Relaxed crystal structures

Th3Fe3Sb4 (I-43d), relaxed in r2SCAN:
{"group": "I-43d", "cell": {"a": 9.726}, "sites": [["Th", "12a", 0.375, 0, 0.25], ["Fe", "12b", 0.875, 0, 0.25], ["Sb", "16c", 0.0792, 0.0792, 0.0792]]}

Fe9Co16Al7 (Fm-3m), relaxed in r2SCAN:
{"group": "Fm-3m", "cell": {"a": 11.325}, "sites": [["Fe", "4a", 0, 0, 0], ["Al", "4b", 0.5, 0.5, 0.5], ["Al", "24d", 0, 0.25, 0.25], ["Fe", "24e", 0.2512, 0, 0], ["Fe", "8c", 0.25, 0.25, 0.25], ["Co", "32f", 0.1233, 0.1233, 0.1233], ["Co", "32f", 0.3747, 0.3747, 0.3747]]}

Fe2AlTe4 (Fd-3m), relaxed in r2SCAN:
{"group": "Fd-3m", "origin": 2, "cell": {"a": 11.426}, "sites": [["Al", "8a", 0.125, 0.125, 0.125], ["Fe", "16d", 0.5, 0.5, 0.5], ["Te", "32e", 0.2585, 0.2585, 0.2585]]}

Co2FeAl (F-43m), relaxed in r2SCAN:
{"group": "F-43m", "cell": {"a": 11.323}, "sites": [["Fe", "4a", 0, 0, 0], ["Al", "4b", 0.5, 0.5, 0.5], ["Al", "24g", 0.0005, 0.25, 0.25], ["Fe", "24f", 0.2511, 0, 0], ["Al", "4c", 0.25, 0.25, 0.25], ["Fe", "4d", 0.75, 0.75, 0.75], ["Co", "16e", 0.1222, 0.1222, 0.1222], ["Co", "16e", 0.8766, 0.8766, 0.8766], ["Co", "16e", 0.3761, 0.3761, 0.3761], ["Co", "16e", 0.6253, 0.6253, 0.6253]]}

Co2FeAl (I4/mmm), relaxed in r2SCAN:
{"group": "I4/mmm", "cell": {"a": 8.025, "c": 5.638}, "sites": [["Fe", "8i", 0.253, 0, 0], ["Al", "8j", 0.2509, 0.5, 0], ["Co", "4e", 0, 0, 0.2374], ["Co", "8f", 0.25, 0.25, 0.25], ["Co", "4d", 0, 0.5, 0.25]]}
